Relaxed structures: P63/mmc Sr(10-11) on P-4m2 AlGaAs2(100) [zincblende (110)]

4 cells of Sr(10-11) on 6 of AlGaAs2(100), with [11-2-3] along [010]; the film is strained by +3.1% and −3.7% in the plane and +0.2% along its normal. The learned potential PET-MAD placed the film on the substrate, for up to three pairs of terminations. DFT then relaxed up to 6 Å on each side of the interface, with the rest of the substrate held and the rest of the film rigid, and the same atoms of each slab alone.

The interface (Al36As72Ga36Sr32), relaxed in r2SCAN+rVV10:
176
Lattice="-7.9918 0 0 -3.9959 -17.0156 0 0 0 48" pbc="T T F"
As -8.001 -15.775 6.691
As -4.005 -15.775 6.691
As -8.001 -10.103 6.691
As -4.005 -10.103 6.691
As -8.001 -4.431 6.691
As -4.005 -4.431 6.691
Al -9.998 -14.589 7.348
Al -6.002 -14.589 7.348
Al -9.998 -8.917 7.348
Al -6.002 -8.917 7.348
Al -6.002 -3.245 7.348
Al -2.006 -3.245 7.348
Ga -7.992 -16.994 8.838
Ga -3.996 -16.994 8.838
Ga -7.992 -11.322 8.838
Ga -3.996 -11.322 8.838
Ga -7.992 -5.65 8.838
Ga -3.996 -5.65 8.838
As -9.991 -12.755 8.93
As -5.995 -12.755 8.93
As -5.995 -7.084 8.93
As -1.999 -7.084 8.93
As -5.995 -1.412 8.93
As -1.999 -1.412 8.93
As -7.995 -15.611 10.905
As -3.999 -15.611 10.905
Al -9.992 -14.188 10.93
Al -5.996 -14.188 10.93
As -7.995 -9.939 10.905
As -3.999 -9.939 10.905
Al -5.996 -8.516 10.93
Al -2 -8.516 10.93
As -7.995 -4.267 10.905
As -3.999 -4.267 10.905
Al -5.996 -2.844 10.93
Al -2 -2.844 10.93
As -9.99 -12.765 12.916
As -5.994 -12.765 12.916
Ga -7.992 -11.344 12.916
Ga -3.996 -11.344 12.916
As -5.994 -7.093 12.916
As -1.998 -7.093 12.916
Ga -7.992 -5.672 12.916
Ga -3.996 -5.672 12.916
As -5.994 -1.421 12.916
As -1.998 -1.421 12.916
Ga -3.996 0 12.916
Ga 0 0 12.916
As -7.992 -15.595 14.914
As -3.996 -15.595 14.914
Al -9.99 -14.18 14.914
Al -5.994 -14.18 14.914
As -7.992 -9.923 14.914
As -3.996 -9.923 14.914
Al -5.994 -8.508 14.914
Al -1.998 -8.508 14.914
As -7.992 -4.251 14.914
As -3.996 -4.251 14.914
Al -5.994 -2.836 14.914
Al -1.998 -2.836 14.914
As -9.99 -12.765 16.912
As -5.994 -12.765 16.912
Ga -7.992 -11.344 16.912
Ga -3.996 -11.344 16.912
As -5.994 -7.093 16.912
As -1.998 -7.093 16.912
Ga -7.992 -5.672 16.912
Ga -3.996 -5.672 16.912
As -5.994 -1.421 16.912
As -1.998 -1.421 16.912
Ga -3.996 0 16.912
Ga 0 0 16.912
As -7.992 -15.595 18.91
As -3.996 -15.595 18.91
Al -9.99 -14.18 18.91
Al -5.994 -14.18 18.91
As -7.992 -9.923 18.91
As -3.996 -9.923 18.91
Al -5.994 -8.508 18.91
Al -1.998 -8.508 18.91
As -7.992 -4.251 18.91
As -3.996 -4.251 18.91
Al -5.994 -2.836 18.91
Al -1.998 -2.836 18.91
As -9.99 -12.765 20.907
As -5.994 -12.765 20.907
Ga -7.992 -11.344 20.907
Ga -3.996 -11.344 20.907
As -5.994 -7.093 20.907
As -1.998 -7.093 20.907
Ga -7.992 -5.672 20.907
Ga -3.996 -5.672 20.907
As -5.994 -1.421 20.907
As -1.998 -1.421 20.907
Ga -3.996 0 20.907
Ga 0 0 20.907
As -7.992 -15.595 22.905
As -3.996 -15.595 22.905
Al -9.99 -14.18 22.905
Al -5.994 -14.18 22.905
As -7.992 -9.923 22.905
As -3.996 -9.923 22.905
Al -5.994 -8.508 22.905
Al -1.998 -8.508 22.905
As -7.992 -4.251 22.905
As -3.996 -4.251 22.905
Al -5.994 -2.836 22.905
Al -1.998 -2.836 22.905
Ga -7.998 -0.052 24.835
As -10 -12.735 24.876
As -5.979 -12.718 24.874
Ga -8.001 -11.32 24.917
Ga -3.99 -11.296 24.927
As -5.997 -7.111 24.924
As -1.99 -7.105 24.936
Ga -7.987 -5.666 24.935
Ga -3.994 -5.683 24.921
As -2.005 -1.454 24.919
As -5.985 -1.438 24.914
Ga -3.985 -0.021 24.876
As -7.946 -15.568 26.811
As -3.985 -15.511 26.801
Al -9.912 -14.145 26.853
Al -6.029 -14.08 26.882
Al -6.01 -8.541 26.93
Al -5.959 -2.863 26.92
Al -2.004 -2.885 26.923
As -8.029 -9.967 26.958
As -3.995 -9.969 26.974
Al -2.028 -8.48 26.986
As -7.98 -4.278 26.983
As -3.997 -4.307 26.964
Ga -7.89 -0.424 28.209
As -1.984 -1.389 28.919
As -5.784 -1.332 28.905
As -9.984 -12.99 28.989
As -5.98 -12.867 29.002
Ga -8.043 -11.389 29.019
As -6.083 -7.233 28.968
As -2.083 -7.151 29.045
Ga -7.874 -16.536 29.054
Ga -3.899 -11.39 29.076
Ga -8.066 -5.615 29.115
Ga -4.127 -5.565 29.112
Sr -4.089 -14.914 30.233
Sr -5.956 -9.859 30.721
Sr -7.812 -2.631 30.731
Sr -9.92 -9.661 30.883
Sr -7.999 -13.922 31.161
Sr -3.838 -1.594 31.367
Sr -6.134 -5.98 31.572
Sr -2.202 -5.607 31.625
Sr -3.481 -12.539 34.02
Sr -10.403 -16.686 34.22
Sr -4.247 -8.316 34.513
Sr -5.275 -3.846 34.651
Sr -6.373 -15.654 34.807
Sr -7.485 -11.297 34.79
Sr -1.28 -2.842 34.904
Sr -8.268 -7.119 35.033
Sr -9.263 -14.222 37.722
Sr -10.262 -9.968 37.722
Sr -3.269 -5.714 37.722
Sr -4.268 -1.46 37.722
Sr -5.258 -13.006 38.281
Sr -6.257 -8.752 38.281
Sr -7.256 -4.498 38.281
Sr -0.263 -0.244 38.281
Sr -7.121 -15.9 40.956
Sr -8.12 -11.646 40.956
Sr -9.119 -7.392 40.956
Sr -2.126 -3.138 40.956
Sr -11.147 -14.623 41.482
Sr -4.154 -10.369 41.482
Sr -5.153 -6.115 41.482
Sr -6.152 -1.861 41.482

The strained slab of P63/mmc Sr(10-11) alone (Sr32), relaxed in r2SCAN+rVV10:
32
Lattice="-7.9918 0 0 -3.9959 -17.0156 0 0 0 24" pbc="T T F"
Sr -4.427 -15.151 6.87
Sr -5.418 -10.903 6.873
Sr -6.42 -6.651 6.869
Sr -7.421 -2.394 6.867
Sr -8.45 -13.878 7.388
Sr -9.446 -9.628 7.389
Sr -2.453 -5.375 7.388
Sr -3.453 -1.116 7.383
Sr -10.316 -16.773 10.075
Sr -3.321 -12.52 10.079
Sr -4.317 -8.268 10.081
Sr -5.319 -4.007 10.075
Sr -6.317 -15.536 10.629
Sr -7.315 -11.283 10.631
Sr -8.312 -7.028 10.629
Sr -1.322 -2.773 10.626
Sr -9.226 -14.16 13.372
Sr -10.225 -9.906 13.372
Sr -3.232 -5.652 13.372
Sr -4.231 -1.399 13.372
Sr -5.222 -12.945 13.931
Sr -6.221 -8.691 13.931
Sr -7.22 -4.437 13.931
Sr -0.227 -0.183 13.931
Sr -7.085 -15.838 16.606
Sr -8.084 -11.585 16.606
Sr -9.083 -7.331 16.606
Sr -2.09 -3.077 16.606
Sr -11.111 -14.561 17.133
Sr -4.118 -10.307 17.133
Sr -5.117 -6.053 17.133
Sr -6.116 -1.8 17.133

The interface (Al36As72Ga36Sr32), relaxed in r2SCAN+rVV10:
176
Lattice="-7.9918 0 0 -3.9959 -17.0156 0 0 0 48" pbc="T T F"
As -9.993 -12.933 6.709
As -5.997 -12.933 6.709
As -5.997 -7.261 6.709
As -2.001 -7.261 6.709
As -5.997 -1.589 6.709
As -2.001 -1.589 6.709
Ga -7.995 -11.762 7.401
Ga -3.999 -11.762 7.401
Ga -7.995 -6.09 7.401
Ga -3.999 -6.09 7.401
Ga -7.995 -0.418 7.401
Ga -3.999 -0.418 7.401
Al -9.99 -14.169 8.84
Al -5.994 -14.169 8.84
Al -5.994 -8.497 8.84
Al -1.998 -8.497 8.84
Al -5.994 -2.825 8.84
Al -1.998 -2.825 8.84
As -7.994 -15.584 8.958
As -3.998 -15.584 8.958
As -7.994 -9.912 8.958
As -3.998 -9.912 8.958
As -7.994 -4.24 8.958
As -3.998 -4.24 8.958
As -9.987 -12.8 10.913
As -5.991 -12.8 10.913
As -5.991 -7.128 10.913
As -1.995 -7.128 10.913
As -5.991 -1.456 10.913
As -1.995 -1.456 10.913
Ga -7.988 -11.362 10.956
Ga -3.992 -11.362 10.956
Ga -7.988 -5.69 10.956
Ga -3.992 -5.69 10.956
Ga -7.988 -0.018 10.956
Ga -3.992 -0.018 10.956
As -7.992 -15.595 12.934
As -3.996 -15.595 12.934
Al -9.99 -14.18 12.934
Al -5.994 -14.18 12.934
As -7.992 -9.923 12.934
As -3.996 -9.923 12.934
Al -5.994 -8.508 12.934
Al -1.998 -8.508 12.934
As -7.992 -4.251 12.934
As -3.996 -4.251 12.934
Al -5.994 -2.836 12.934
Al -1.998 -2.836 12.934
As -9.99 -12.765 14.932
As -5.994 -12.765 14.932
Ga -7.992 -11.344 14.932
Ga -3.996 -11.344 14.932
As -5.994 -7.093 14.932
As -1.998 -7.093 14.932
Ga -7.992 -5.672 14.932
Ga -3.996 -5.672 14.932
As -5.994 -1.421 14.932
As -1.998 -1.421 14.932
Ga -3.996 0 14.932
Ga 0 0 14.932
As -7.992 -15.595 16.93
As -3.996 -15.595 16.93
Al -9.99 -14.18 16.93
Al -5.994 -14.18 16.93
As -7.992 -9.923 16.93
As -3.996 -9.923 16.93
Al -5.994 -8.508 16.93
Al -1.998 -8.508 16.93
As -7.992 -4.251 16.93
As -3.996 -4.251 16.93
Al -5.994 -2.836 16.93
Al -1.998 -2.836 16.93
As -9.99 -12.765 18.928
As -5.994 -12.765 18.928
Ga -7.992 -11.344 18.928
Ga -3.996 -11.344 18.928
As -5.994 -7.093 18.928
As -1.998 -7.093 18.928
Ga -7.992 -5.672 18.928
Ga -3.996 -5.672 18.928
As -5.994 -1.421 18.928
As -1.998 -1.421 18.928
Ga -3.996 0 18.928
Ga 0 0 18.928
As -7.992 -15.595 20.926
As -3.996 -15.595 20.926
Al -9.99 -14.18 20.926
Al -5.994 -14.18 20.926
As -7.992 -9.923 20.926
As -3.996 -9.923 20.926
Al -5.994 -8.508 20.926
Al -1.998 -8.508 20.926
As -7.992 -4.251 20.926
As -3.996 -4.251 20.926
Al -5.994 -2.836 20.926
Al -1.998 -2.836 20.926
As -9.99 -12.765 22.924
As -5.994 -12.765 22.924
Ga -7.992 -11.344 22.924
Ga -3.996 -11.344 22.924
As -5.994 -7.093 22.924
As -1.998 -7.093 22.924
Ga -7.992 -5.672 22.924
Ga -3.996 -5.672 22.924
As -5.994 -1.421 22.924
As -1.998 -1.421 22.924
Ga -3.996 0 22.924
Ga 0 0 22.924
As -7.99 -15.572 24.898
As -3.989 -15.558 24.89
Al -5.998 -14.152 24.936
Al -9.983 -14.149 24.94
Al -9.992 -8.522 24.94
Al -5.993 -8.518 24.946
As -7.99 -4.281 24.927
As -3.993 -4.272 24.927
Al -5.994 -2.867 24.863
Al -1.988 -2.863 24.898
As -3.998 -9.954 24.951
As -7.991 -9.948 24.961
As -5.973 -1.336 26.818
Ga -7.886 -16.994 26.865
Ga -4.045 -16.95 26.876
Ga -8.005 -5.722 26.924
Ga -3.984 -5.707 26.933
As -1.954 -1.438 26.861
As -9.989 -12.825 26.988
As -6.016 -12.802 26.98
Ga -3.998 -11.374 26.972
Ga -8.025 -11.339 27.008
As -5.998 -7.135 26.987
As -2.008 -7.138 26.981
Al -5.923 -3.39 28.037
As -7.978 -4.21 28.935
As -3.866 -4.169 28.948
As -7.95 -15.833 29.013
As -3.949 -15.757 29.012
Al -9.896 -14.304 29.017
Al -5.98 -14.313 28.956
As -4.048 -10.029 29
As -8.077 -9.998 29.064
Al -6.072 -8.504 29.084
Al -2.08 -8.427 29.11
Al -1.915 -2.484 29.081
Sr -6.016 -0.871 30.19
Sr -3.928 -12.658 30.846
Sr -5.889 -5.466 30.862
Sr -7.872 -12.545 30.966
Sr -1.905 -5.021 31.198
Sr -5.949 -16.807 31.251
Sr -4.149 -8.831 31.683
Sr -8.146 -8.643 31.8
Sr -9.388 -15.56 33.999
Sr -4.197 -2.704 34.138
Sr -10.155 -11.32 34.556
Sr -3.137 -6.847 34.724
Sr -8.171 -1.718 34.716
Sr -5.38 -14.353 34.828
Sr -7.124 -5.878 34.934
Sr -6.146 -10.193 35.07
Sr -8.117 -13.007 37.728
Sr -9.116 -8.753 37.728
Sr -2.123 -4.499 37.728
Sr -3.122 -0.245 37.728
Sr -11.105 -16.045 38.287
Sr -4.112 -11.791 38.287
Sr -5.111 -7.537 38.287
Sr -6.11 -3.284 38.287
Sr -5.975 -14.685 40.962
Sr -6.974 -10.431 40.962
Sr -7.973 -6.178 40.962
Sr -0.98 -1.924 40.962
Sr -10.001 -13.408 41.488
Sr -3.009 -9.154 41.488
Sr -4.007 -4.9 41.488
Sr -5.006 -0.646 41.488
